Relaxed structures from a DFT study of the reaction PH2* + H* → PH* + H2(g) (elimination from an adsorbed fragment; the group's H leaves with the other site's H) at two neighbouring rebonded atoms at a step's foot (Si-PH2 and Si-H) on otherwise H-covered Si(001)-2×1 with rebonded SB steps

They can include metastable forms and reference structures, such as a clean host or a free molecule. Learned potentials proposed many of the starting structures, and made any amorphous part.

A slab (H93PSi204), relaxed in r2SCAN+rVV10 with the first 128 atoms held:
298
Lattice="15.3748 0 0 0 30.7495 0 0 0 27.5" pbc="T T F"
H 1.922 0.789 6
H 5.766 0.789 6
H 9.609 0.789 6
H 13.453 0.789 6
H 1.922 3.055 6
H 5.766 3.055 6
H 9.609 3.055 6
H 13.453 3.055 6
H 1.922 4.633 6
H 5.766 4.633 6
H 9.609 4.633 6
H 13.453 4.633 6
H 1.922 6.899 6
H 5.766 6.899 6
H 9.609 6.899 6
H 13.453 6.899 6
H 1.922 8.476 6
H 5.766 8.476 6
H 9.609 8.476 6
H 13.453 8.476 6
H 1.922 10.742 6
H 5.766 10.742 6
H 9.609 10.742 6
H 13.453 10.742 6
H 1.922 12.32 6
H 5.766 12.32 6
H 9.609 12.32 6
H 13.453 12.32 6
H 1.922 14.586 6
H 5.766 14.586 6
H 9.609 14.586 6
H 13.453 14.586 6
H 1.922 16.164 6
H 5.766 16.164 6
H 9.609 16.164 6
H 13.453 16.164 6
H 1.922 18.43 6
H 5.766 18.43 6
H 9.609 18.43 6
H 13.453 18.43 6
H 1.922 20.007 6
H 5.766 20.007 6
H 9.609 20.007 6
H 13.453 20.007 6
H 1.922 22.273 6
H 5.766 22.273 6
H 9.609 22.273 6
H 13.453 22.273 6
H 1.922 23.851 6
H 5.766 23.851 6
H 9.609 23.851 6
H 13.453 23.851 6
H 1.922 26.117 6
H 5.766 26.117 6
H 9.609 26.117 6
H 13.453 26.117 6
H 1.922 27.695 6
H 5.766 27.695 6
H 9.609 27.695 6
H 13.453 27.695 6
H 1.922 29.961 6
H 5.766 29.961 6
H 9.609 29.961 6
H 13.453 29.961 6
Si 1.922 1.922 6.968
Si 5.766 1.922 6.968
Si 9.609 1.922 6.968
Si 13.453 1.922 6.968
Si 1.922 5.766 6.968
Si 5.766 5.766 6.968
Si 9.609 5.766 6.968
Si 13.453 5.766 6.968
Si 1.922 9.609 6.968
Si 5.766 9.609 6.968
Si 9.609 9.609 6.968
Si 13.453 9.609 6.968
Si 1.922 13.453 6.968
Si 5.766 13.453 6.968
Si 9.609 13.453 6.968
Si 13.453 13.453 6.968
Si 1.922 17.297 6.968
Si 5.766 17.297 6.968
Si 9.609 17.297 6.968
Si 13.453 17.297 6.968
Si 1.922 21.14 6.968
Si 5.766 21.14 6.968
Si 9.609 21.14 6.968
Si 13.453 21.14 6.968
Si 1.922 24.984 6.968
Si 5.766 24.984 6.968
Si 9.609 24.984 6.968
Si 13.453 24.984 6.968
Si 1.922 28.828 6.968
Si 5.766 28.828 6.968
Si 9.609 28.828 6.968
Si 13.453 28.828 6.968
Si 0 1.922 8.327
Si 3.844 1.922 8.327
Si 7.687 1.922 8.327
Si 11.531 1.922 8.327
Si 0 5.766 8.327
Si 3.844 5.766 8.327
Si 7.687 5.766 8.327
Si 11.531 5.766 8.327
Si 0 9.609 8.327
Si 3.844 9.609 8.327
Si 7.687 9.609 8.327
Si 11.531 9.609 8.327
Si 0 13.453 8.327
Si 3.844 13.453 8.327
Si 7.687 13.453 8.327
Si 11.531 13.453 8.327
Si 0 17.297 8.327
Si 3.844 17.297 8.327
Si 7.687 17.297 8.327
Si 11.531 17.297 8.327
Si 0 21.14 8.327
Si 3.844 21.14 8.327
Si 7.687 21.14 8.327
Si 11.531 21.14 8.327
Si 0 24.984 8.327
Si 3.844 24.984 8.327
Si 7.687 24.984 8.327
Si 11.531 24.984 8.327
Si 0 28.828 8.327
Si 3.844 28.828 8.327
Si 7.687 28.828 8.327
Si 11.531 28.828 8.327
Si 0 3.844 9.63
Si 3.844 3.844 9.63
Si 7.688 3.844 9.63
Si 11.53 3.844 9.63
Si 3.863 11.527 9.615
Si 7.668 11.527 9.615
Si 11.551 11.526 9.615
Si 15.355 11.526 9.616
Si 3.863 26.91 9.616
Si 7.668 26.911 9.615
Si 11.551 26.911 9.616
Si 15.355 26.911 9.615
Si 3.869 15.381 9.669
Si 7.662 15.38 9.669
Si 11.556 15.38 9.669
Si 15.35 15.38 9.669
Si 3.877 19.218 9.711
Si 7.654 19.218 9.711
Si 11.564 19.218 9.711
Si 15.342 19.218 9.711
Si 3.869 23.056 9.669
Si 7.662 23.057 9.669
Si 11.556 23.056 9.669
Si 15.35 23.056 9.669
Si 3.846 7.717 9.794
Si 7.685 7.717 9.794
Si 11.533 7.717 9.794
Si 15.373 7.718 9.794
Si 3.846 30.719 9.794
Si 7.686 30.719 9.794
Si 11.533 30.719 9.794
Si 15.373 30.719 9.795
Si 1.922 3.844 10.944
Si 5.766 3.844 10.945
Si 9.609 3.844 10.945
Si 13.453 3.844 10.944
Si 1.922 11.497 10.869
Si 9.609 11.499 10.868
Si 1.922 26.94 10.869
Si 9.609 26.94 10.869
Si 5.766 11.582 10.956
Si 13.453 11.58 10.958
Si 1.922 15.38 10.953
Si 9.61 15.382 10.952
Si 1.922 19.218 11.006
Si 9.609 19.219 11.006
Si 1.922 23.056 10.953
Si 9.609 23.056 10.953
Si 5.766 26.857 10.958
Si 13.453 26.857 10.958
Si 5.765 15.429 11.073
Si 13.453 15.427 11.073
Si 5.765 23.009 11.073
Si 13.453 23.009 11.073
Si 1.922 7.757 11.234
Si 5.766 7.775 11.244
Si 9.609 7.755 11.233
Si 13.453 7.777 11.245
Si 5.766 19.219 11.174
Si 13.453 19.218 11.174
Si 1.922 30.679 11.234
Si 5.766 30.66 11.245
Si 9.609 30.68 11.234
Si 13.453 30.659 11.245
Si 1.922 13.393 12.162
Si 9.609 13.395 12.161
Si 1.922 25.043 12.161
Si 9.609 25.043 12.161
Si 5.766 13.471 12.338
Si 13.453 13.47 12.339
Si 1.922 17.269 12.304
Si 9.609 17.269 12.304
Si 1.922 21.168 12.304
Si 9.609 21.168 12.304
Si 5.766 24.967 12.338
Si 13.453 24.966 12.338
Si 1.922 2.01 12.429
Si 5.766 2.004 12.426
Si 9.609 2.01 12.429
Si 13.453 2.004 12.426
Si 1.922 5.677 12.429
Si 5.767 5.684 12.429
Si 9.608 5.677 12.431
Si 13.452 5.683 12.426
Si 1.922 9.848 12.525
Si 9.606 9.847 12.519
Si 1.922 28.588 12.525
Si 9.609 28.588 12.525
Si 5.769 9.878 12.551
Si 13.452 9.878 12.558
Si 5.766 17.273 12.556
Si 13.453 17.272 12.556
Si 5.766 21.165 12.556
Si 13.453 21.164 12.556
Si 5.766 28.558 12.559
Si 13.453 28.558 12.559
Si -0.001 2.638 13.641
Si 3.846 2.638 13.642
Si 7.686 2.639 13.642
Si 11.532 2.638 13.642
Si 3.845 5.05 13.642
Si 11.532 5.049 13.642
Si 15.373 5.049 13.641
Si 7.686 5.05 13.647
Si 0.063 13.133 13.567
Si 3.782 13.133 13.567
Si 7.75 13.135 13.566
Si 11.468 13.133 13.568
Si 0.063 25.303 13.567
Si 3.781 25.303 13.567
Si 7.75 25.304 13.567
Si 11.469 25.303 13.567
Si 0.023 10.634 13.736
Si 3.824 10.633 13.734
Si 7.71 10.626 13.745
Si 11.505 10.633 13.733
Si 0.024 27.802 13.736
Si 3.82 27.802 13.736
Si 7.711 27.802 13.736
Si 11.507 27.802 13.736
Si 0.116 17.18 13.804
Si 3.728 17.181 13.804
Si 7.803 17.182 13.804
Si 11.416 17.18 13.804
Si 0.116 21.256 13.804
Si 3.728 21.256 13.804
Si 7.803 21.257 13.804
Si 11.415 21.256 13.804
Si 0.712 15.067 14.9
Si 3.133 15.067 14.9
Si 8.399 15.068 14.9
Si 10.819 15.067 14.901
Si 0.712 23.37 14.9
Si 3.132 23.37 14.9
Si 8.399 23.37 14.9
Si 10.819 23.37 14.9
H -0.001 2.112 15.039
H 3.844 2.112 15.039
H 7.687 2.11 15.038
H 11.532 2.112 15.039
H -0.001 5.576 15.039
H 3.843 5.575 15.04
H 7.687 5.574 15.045
H 11.533 5.575 15.04
Si 0.715 19.218 14.98
Si 3.129 19.218 14.98
Si 8.402 19.219 14.98
Si 10.817 19.218 14.98
H 0.039 10.143 15.146
H 3.809 10.141 15.144
H 11.492 10.14 15.143
H 0.039 28.293 15.146
H 3.804 28.293 15.145
H 7.727 28.293 15.146
H 11.492 28.293 15.146
P 7.726 9.64 15.787
H 8.814 10.402 16.293
H 0.228 15.067 16.314
H 3.618 15.067 16.313
H 7.914 15.067 16.313
H 11.303 15.068 16.314
H 0.227 23.369 16.313
H 3.617 23.369 16.313
H 7.914 23.369 16.313
H 11.304 23.369 16.313
H 6.745 10.496 16.358
H 0.221 19.218 16.39
H 3.623 19.218 16.39
H 7.909 19.219 16.39
H 11.31 19.218 16.39

A slab (H91PSi204), relaxed in r2SCAN+rVV10 with the first 128 atoms held:
296
Lattice="15.3748 0 0 0 30.7495 0 0 0 27.5" pbc="T T F"
H 1.922 0.789 6
H 5.766 0.789 6
H 9.609 0.789 6
H 13.453 0.789 6
H 1.922 3.055 6
H 5.766 3.055 6
H 9.609 3.055 6
H 13.453 3.055 6
H 1.922 4.633 6
H 5.766 4.633 6
H 9.609 4.633 6
H 13.453 4.633 6
H 1.922 6.899 6
H 5.766 6.899 6
H 9.609 6.899 6
H 13.453 6.899 6
H 1.922 8.476 6
H 5.766 8.476 6
H 9.609 8.476 6
H 13.453 8.476 6
H 1.922 10.742 6
H 5.766 10.742 6
H 9.609 10.742 6
H 13.453 10.742 6
H 1.922 12.32 6
H 5.766 12.32 6
H 9.609 12.32 6
H 13.453 12.32 6
H 1.922 14.586 6
H 5.766 14.586 6
H 9.609 14.586 6
H 13.453 14.586 6
H 1.922 16.164 6
H 5.766 16.164 6
H 9.609 16.164 6
H 13.453 16.164 6
H 1.922 18.43 6
H 5.766 18.43 6
H 9.609 18.43 6
H 13.453 18.43 6
H 1.922 20.007 6
H 5.766 20.007 6
H 9.609 20.007 6
H 13.453 20.007 6
H 1.922 22.273 6
H 5.766 22.273 6
H 9.609 22.273 6
H 13.453 22.273 6
H 1.922 23.851 6
H 5.766 23.851 6
H 9.609 23.851 6
H 13.453 23.851 6
H 1.922 26.117 6
H 5.766 26.117 6
H 9.609 26.117 6
H 13.453 26.117 6
H 1.922 27.695 6
H 5.766 27.695 6
H 9.609 27.695 6
H 13.453 27.695 6
H 1.922 29.961 6
H 5.766 29.961 6
H 9.609 29.961 6
H 13.453 29.961 6
Si 1.922 1.922 6.968
Si 5.766 1.922 6.968
Si 9.609 1.922 6.968
Si 13.453 1.922 6.968
Si 1.922 5.766 6.968
Si 5.766 5.766 6.968
Si 9.609 5.766 6.968
Si 13.453 5.766 6.968
Si 1.922 9.609 6.968
Si 5.766 9.609 6.968
Si 9.609 9.609 6.968
Si 13.453 9.609 6.968
Si 1.922 13.453 6.968
Si 5.766 13.453 6.968
Si 9.609 13.453 6.968
Si 13.453 13.453 6.968
Si 1.922 17.297 6.968
Si 5.766 17.297 6.968
Si 9.609 17.297 6.968
Si 13.453 17.297 6.968
Si 1.922 21.14 6.968
Si 5.766 21.14 6.968
Si 9.609 21.14 6.968
Si 13.453 21.14 6.968
Si 1.922 24.984 6.968
Si 5.766 24.984 6.968
Si 9.609 24.984 6.968
Si 13.453 24.984 6.968
Si 1.922 28.828 6.968
Si 5.766 28.828 6.968
Si 9.609 28.828 6.968
Si 13.453 28.828 6.968
Si 0 1.922 8.327
Si 3.844 1.922 8.327
Si 7.687 1.922 8.327
Si 11.531 1.922 8.327
Si 0 5.766 8.327
Si 3.844 5.766 8.327
Si 7.687 5.766 8.327
Si 11.531 5.766 8.327
Si 0 9.609 8.327
Si 3.844 9.609 8.327
Si 7.687 9.609 8.327
Si 11.531 9.609 8.327
Si 0 13.453 8.327
Si 3.844 13.453 8.327
Si 7.687 13.453 8.327
Si 11.531 13.453 8.327
Si 0 17.297 8.327
Si 3.844 17.297 8.327
Si 7.687 17.297 8.327
Si 11.531 17.297 8.327
Si 0 21.14 8.327
Si 3.844 21.14 8.327
Si 7.687 21.14 8.327
Si 11.531 21.14 8.327
Si 0 24.984 8.327
Si 3.844 24.984 8.327
Si 7.687 24.984 8.327
Si 11.531 24.984 8.327
Si 0 28.828 8.327
Si 3.844 28.828 8.327
Si 7.687 28.828 8.327
Si 11.531 28.828 8.327
Si 0 3.844 9.63
Si 3.844 3.844 9.63
Si 7.688 3.844 9.63
Si 11.531 3.844 9.63
Si 3.864 11.526 9.617
Si 7.664 11.527 9.613
Si 11.555 11.526 9.615
Si 15.355 11.526 9.618
Si 3.863 26.911 9.616
Si 7.668 26.911 9.615
Si 11.551 26.911 9.616
Si 15.355 26.911 9.616
Si 3.868 15.38 9.669
Si 7.662 15.381 9.668
Si 11.557 15.38 9.669
Si 15.351 15.38 9.669
Si 3.876 19.218 9.711
Si 7.654 19.219 9.711
Si 11.564 19.218 9.711
Si 15.342 19.218 9.711
Si 3.868 23.057 9.669
Si 7.662 23.056 9.669
Si 11.556 23.057 9.669
Si 15.35 23.057 9.669
Si -0.001 7.718 9.795
Si 3.845 7.718 9.795
Si 7.683 7.717 9.792
Si 11.534 7.718 9.793
Si 3.846 30.719 9.795
Si 7.686 30.719 9.795
Si 11.533 30.719 9.794
Si 15.373 30.719 9.795
Si 1.922 3.844 10.944
Si 5.766 3.843 10.944
Si 9.609 3.843 10.945
Si 13.453 3.843 10.944
Si 1.923 11.497 10.869
Si 9.61 11.504 10.859
Si 1.922 26.939 10.869
Si 9.609 26.94 10.869
Si 5.768 11.581 10.961
Si 13.451 11.577 10.966
Si 1.922 15.38 10.954
Si 9.609 15.384 10.952
Si 1.922 19.218 11.006
Si 9.609 19.219 11.006
Si 1.922 23.056 10.953
Si 9.609 23.056 10.953
Si 5.766 26.857 10.958
Si 13.453 26.857 10.958
Si 5.765 15.428 11.073
Si 13.454 15.428 11.074
Si 5.765 23.009 11.073
Si 13.453 23.009 11.073
Si 1.922 7.758 11.235
Si 5.766 7.775 11.245
Si 9.608 7.752 11.228
Si 13.453 7.775 11.245
Si 5.765 19.219 11.174
Si 13.453 19.218 11.174
Si 1.922 30.679 11.234
Si 5.766 30.659 11.245
Si 9.61 30.679 11.234
Si 13.453 30.659 11.245
Si 1.923 13.393 12.162
Si 9.603 13.397 12.158
Si 1.922 25.043 12.161
Si 9.61 25.043 12.161
Si 5.766 13.472 12.34
Si 13.458 13.471 12.341
Si 1.922 17.269 12.304
Si 9.609 17.271 12.304
Si 1.922 21.167 12.304
Si 9.609 21.169 12.304
Si 5.766 24.967 12.338
Si 13.453 24.966 12.338
Si 1.922 2.009 12.429
Si 5.765 2.003 12.426
Si 9.61 2.009 12.429
Si 13.453 2.003 12.427
Si 1.922 5.678 12.429
Si 5.765 5.683 12.427
Si 9.609 5.677 12.43
Si 13.453 5.682 12.426
Si 1.924 9.849 12.525
Si 9.607 9.844 12.501
Si 1.921 28.588 12.525
Si 9.609 28.588 12.526
Si 5.765 9.876 12.559
Si 13.451 9.869 12.568
Si 5.765 17.273 12.555
Si 13.453 17.272 12.557
Si 5.765 21.165 12.556
Si 13.453 21.164 12.556
Si 5.765 28.557 12.559
Si 13.453 28.557 12.559
Si -0.001 2.638 13.642
Si 3.845 2.638 13.642
Si 7.686 2.637 13.642
Si 11.533 2.639 13.641
Si 3.845 5.049 13.643
Si 7.686 5.049 13.642
Si 11.533 5.05 13.643
Si 15.373 5.049 13.642
Si 0.065 13.132 13.571
Si 3.783 13.132 13.569
Si 7.749 13.133 13.568
Si 11.466 13.147 13.561
Si 0.063 25.303 13.567
Si 3.781 25.303 13.567
Si 7.75 25.303 13.566
Si 11.469 25.303 13.567
Si 0.026 10.632 13.739
Si 3.822 10.633 13.741
Si 11.495 10.648 13.704
Si 0.024 27.801 13.736
Si 3.82 27.802 13.736
Si 7.711 27.802 13.737
Si 11.508 27.802 13.736
Si 7.722 10.636 13.75
Si 0.116 17.18 13.805
Si 3.728 17.181 13.803
Si 7.802 17.181 13.804
Si 11.415 17.182 13.803
Si 0.116 21.256 13.804
Si 3.728 21.256 13.804
Si 7.803 21.257 13.804
Si 11.416 21.257 13.804
Si 0.714 15.067 14.902
Si 3.134 15.067 14.901
Si 8.396 15.068 14.901
Si 10.816 15.072 14.902
Si 0.712 23.369 14.9
Si 3.133 23.37 14.901
Si 8.399 23.37 14.9
Si 10.819 23.37 14.901
H 0 2.112 15.04
H 3.845 2.112 15.04
H 7.686 2.112 15.04
H 11.531 2.112 15.039
H -0.001 5.575 15.039
H 3.844 5.576 15.04
H 7.686 5.574 15.041
H 11.532 5.576 15.04
Si 0.715 19.218 14.981
Si 3.129 19.218 14.98
Si 8.401 19.219 14.98
Si 10.816 19.22 14.981
H 0.047 10.142 15.149
H 3.804 10.14 15.149
H 0.039 28.293 15.146
H 3.804 28.294 15.145
H 7.727 28.293 15.146
H 11.492 28.293 15.146
H 7.904 8.531 15.418
P 7.899 9.891 15.853
H 0.229 15.068 16.315
H 3.619 15.068 16.314
H 7.911 15.068 16.314
H 11.305 15.068 16.314
H 0.228 23.369 16.314
H 3.617 23.369 16.314
H 7.915 23.37 16.313
H 11.304 23.37 16.314
H 0.222 19.219 16.391
H 3.622 19.218 16.39
H 7.908 19.22 16.39
H 11.309 19.22 16.391

A slab (H91PSi204), relaxed in r2SCAN+rVV10 with the first 128 atoms held:
296
Lattice="15.3748 0 0 0 30.7495 0 0 0 27.5" pbc="T T F"
H 1.922 0.789 6
H 5.766 0.789 6
H 9.609 0.789 6
H 13.453 0.789 6
H 1.922 3.055 6
H 5.766 3.055 6
H 9.609 3.055 6
H 13.453 3.055 6
H 1.922 4.633 6
H 5.766 4.633 6
H 9.609 4.633 6
H 13.453 4.633 6
H 1.922 6.899 6
H 5.766 6.899 6
H 9.609 6.899 6
H 13.453 6.899 6
H 1.922 8.476 6
H 5.766 8.476 6
H 9.609 8.476 6
H 13.453 8.476 6
H 1.922 10.742 6
H 5.766 10.742 6
H 9.609 10.742 6
H 13.453 10.742 6
H 1.922 12.32 6
H 5.766 12.32 6
H 9.609 12.32 6
H 13.453 12.32 6
H 1.922 14.586 6
H 5.766 14.586 6
H 9.609 14.586 6
H 13.453 14.586 6
H 1.922 16.164 6
H 5.766 16.164 6
H 9.609 16.164 6
H 13.453 16.164 6
H 1.922 18.43 6
H 5.766 18.43 6
H 9.609 18.43 6
H 13.453 18.43 6
H 1.922 20.007 6
H 5.766 20.007 6
H 9.609 20.007 6
H 13.453 20.007 6
H 1.922 22.273 6
H 5.766 22.273 6
H 9.609 22.273 6
H 13.453 22.273 6
H 1.922 23.851 6
H 5.766 23.851 6
H 9.609 23.851 6
H 13.453 23.851 6
H 1.922 26.117 6
H 5.766 26.117 6
H 9.609 26.117 6
H 13.453 26.117 6
H 1.922 27.695 6
H 5.766 27.695 6
H 9.609 27.695 6
H 13.453 27.695 6
H 1.922 29.961 6
H 5.766 29.961 6
H 9.609 29.961 6
H 13.453 29.961 6
Si 1.922 1.922 6.968
Si 5.766 1.922 6.968
Si 9.609 1.922 6.968
Si 13.453 1.922 6.968
Si 1.922 5.766 6.968
Si 5.766 5.766 6.968
Si 9.609 5.766 6.968
Si 13.453 5.766 6.968
Si 1.922 9.609 6.968
Si 5.766 9.609 6.968
Si 9.609 9.609 6.968
Si 13.453 9.609 6.968
Si 1.922 13.453 6.968
Si 5.766 13.453 6.968
Si 9.609 13.453 6.968
Si 13.453 13.453 6.968
Si 1.922 17.297 6.968
Si 5.766 17.297 6.968
Si 9.609 17.297 6.968
Si 13.453 17.297 6.968
Si 1.922 21.14 6.968
Si 5.766 21.14 6.968
Si 9.609 21.14 6.968
Si 13.453 21.14 6.968
Si 1.922 24.984 6.968
Si 5.766 24.984 6.968
Si 9.609 24.984 6.968
Si 13.453 24.984 6.968
Si 1.922 28.828 6.968
Si 5.766 28.828 6.968
Si 9.609 28.828 6.968
Si 13.453 28.828 6.968
Si 0 1.922 8.327
Si 3.844 1.922 8.327
Si 7.687 1.922 8.327
Si 11.531 1.922 8.327
Si 0 5.766 8.327
Si 3.844 5.766 8.327
Si 7.687 5.766 8.327
Si 11.531 5.766 8.327
Si 0 9.609 8.327
Si 3.844 9.609 8.327
Si 7.687 9.609 8.327
Si 11.531 9.609 8.327
Si 0 13.453 8.327
Si 3.844 13.453 8.327
Si 7.687 13.453 8.327
Si 11.531 13.453 8.327
Si 0 17.297 8.327
Si 3.844 17.297 8.327
Si 7.687 17.297 8.327
Si 11.531 17.297 8.327
Si 0 21.14 8.327
Si 3.844 21.14 8.327
Si 7.687 21.14 8.327
Si 11.531 21.14 8.327
Si 0 24.984 8.327
Si 3.844 24.984 8.327
Si 7.687 24.984 8.327
Si 11.531 24.984 8.327
Si 0 28.828 8.327
Si 3.844 28.828 8.327
Si 7.687 28.828 8.327
Si 11.531 28.828 8.327
Si 0.001 3.843 9.63
Si 3.843 3.843 9.63
Si 7.688 3.844 9.63
Si 11.53 3.844 9.63
Si 3.883 11.515 9.646
Si 7.625 11.536 9.589
Si 11.594 11.536 9.589
Si 15.335 11.515 9.646
Si 3.863 26.91 9.615
Si 7.668 26.911 9.616
Si 11.551 26.911 9.616
Si 15.355 26.91 9.615
Si 3.868 15.379 9.672
Si 7.657 15.383 9.665
Si 11.561 15.383 9.665
Si 15.351 15.379 9.672
Si 3.876 19.218 9.71
Si 7.655 19.219 9.711
Si 11.564 19.219 9.711
Si 15.343 19.218 9.71
Si 3.868 23.056 9.669
Si 7.662 23.057 9.669
Si 11.556 23.057 9.669
Si 15.35 23.056 9.669
Si 3.853 7.725 9.809
Si 7.666 7.708 9.776
Si 11.553 7.708 9.776
Si 15.365 7.725 9.809
Si 3.846 30.719 9.795
Si 7.685 30.719 9.794
Si 11.533 30.719 9.794
Si 15.373 30.719 9.795
Si 9.609 11.604 10.717
Si 1.922 3.843 10.945
Si 5.766 3.841 10.943
Si 9.609 3.849 10.946
Si 13.453 3.841 10.943
Si 1.922 11.489 10.878
Si 9.609 15.419 10.934
Si 1.922 26.939 10.869
Si 9.609 26.943 10.869
Si 5.794 11.538 11.033
Si 13.425 11.538 11.033
Si 1.922 15.372 10.96
Si 1.922 19.216 11.007
Si 9.609 19.232 11.005
Si 1.922 23.055 10.953
Si 9.609 23.062 10.952
Si 5.765 26.857 10.958
Si 13.453 26.857 10.958
Si 9.609 7.722 11.147
Si 5.766 15.416 11.079
Si 13.452 15.416 11.079
Si 5.765 23.009 11.073
Si 13.453 23.009 11.073
Si 1.922 7.76 11.242
Si 5.765 19.216 11.173
Si 13.454 19.217 11.173
Si 1.922 30.679 11.234
Si 5.766 30.659 11.245
Si 9.609 30.681 11.234
Si 13.452 30.659 11.245
Si 5.78 7.785 11.28
Si 13.439 7.785 11.28
Si 9.609 13.429 12.113
Si 9.609 9.878 12.197
Si 1.922 13.384 12.174
Si 1.922 25.042 12.161
Si 9.609 25.048 12.161
Si 1.922 17.265 12.305
Si 9.609 17.288 12.303
Si 1.922 21.166 12.304
Si 9.609 21.177 12.304
Si 5.766 24.966 12.338
Si 13.453 24.966 12.338
Si 1.922 2.009 12.428
Si 5.767 2.003 12.427
Si 9.609 2.012 12.428
Si 13.452 2.003 12.427
Si 1.922 5.676 12.43
Si 5.767 5.678 12.427
Si 9.609 5.688 12.429
Si 13.452 5.678 12.427
Si 5.771 13.462 12.36
Si 13.447 13.462 12.36
Si 1.922 9.847 12.54
Si 1.922 28.588 12.525
Si 9.609 28.591 12.526
Si 5.763 17.269 12.554
Si 13.455 17.269 12.554
Si 5.765 21.163 12.555
Si 13.453 21.164 12.555
Si 5.765 28.558 12.559
Si 13.453 28.558 12.559
Si 5.856 9.853 12.706
Si 13.362 9.853 12.706
Si 3.845 2.636 13.642
Si 7.688 2.642 13.642
Si 11.531 2.641 13.642
Si 15.373 2.636 13.642
Si 3.846 5.047 13.643
Si 15.373 5.047 13.643
Si 7.688 5.053 13.643
Si 11.531 5.053 13.643
Si 0.06 13.128 13.585
Si 3.783 13.128 13.585
Si 7.783 13.15 13.551
Si 11.436 13.15 13.551
Si 0.063 25.303 13.567
Si 3.781 25.303 13.567
Si 7.75 25.305 13.567
Si 11.469 25.305 13.567
Si 7.99 10.666 13.726
Si 11.228 10.666 13.726
Si 0.024 27.802 13.736
Si 3.82 27.802 13.736
Si 7.711 27.804 13.736
Si 11.508 27.804 13.736
Si 0.014 10.626 13.776
Si 3.83 10.626 13.776
Si 0.116 17.18 13.805
Si 3.728 17.18 13.805
Si 7.801 17.188 13.801
Si 11.417 17.188 13.801
Si 0.116 21.256 13.803
Si 3.728 21.256 13.803
Si 7.802 21.26 13.804
Si 11.416 21.26 13.804
Si 0.712 15.069 14.908
Si 3.132 15.069 14.908
Si 8.405 15.077 14.893
Si 10.814 15.077 14.893
Si 0.712 23.37 14.9
Si 3.132 23.37 14.9
Si 8.399 23.373 14.901
Si 10.82 23.373 14.901
H -0.001 2.109 15.039
H 3.844 2.109 15.039
H 7.689 2.115 15.039
H 11.53 2.115 15.039
H 3.846 5.573 15.041
H 7.689 5.58 15.04
H 11.529 5.579 15.04
H 15.373 5.573 15.041
Si 0.715 19.219 14.98
Si 3.129 19.219 14.98
Si 8.402 19.223 14.98
Si 10.817 19.223 14.98
H 0.04 28.293 15.146
H 3.804 28.293 15.145
H 7.726 28.295 15.146
H 11.492 28.295 15.146
P 9.609 9.913 15.242
H 0.095 10.162 15.193
H 3.749 10.162 15.193
H 9.609 10.882 16.287
H 0.227 15.076 16.321
H 3.616 15.076 16.321
H 7.904 15.058 16.3
H 11.314 15.059 16.3
H 0.227 23.369 16.313
H 3.617 23.369 16.313
H 7.914 23.373 16.314
H 11.304 23.373 16.314
H 0.221 19.219 16.39
H 3.623 19.219 16.39
H 7.908 19.222 16.39
H 11.31 19.222 16.39
